Relaxed crystal structures

Co3Cu5In16 (P4/mmm), relaxed in r2SCAN:
{"group": "P4/mmm", "cell": {"a": 6.239, "c": 12.502}, "sites": [["Co", "1a", 0, 0, 0], ["Co", "1c", 0.5, 0.5, 0], ["Co", "1b", 0, 0, 0.5], ["Cu", "1d", 0.5, 0.5, 0.5], ["Cu", "4i", 0, 0.5, 0.2502], ["In", "8r", 0.2511, 0.2511, 0.1211], ["In", "8r", 0.2461, 0.2461, 0.3768]]}
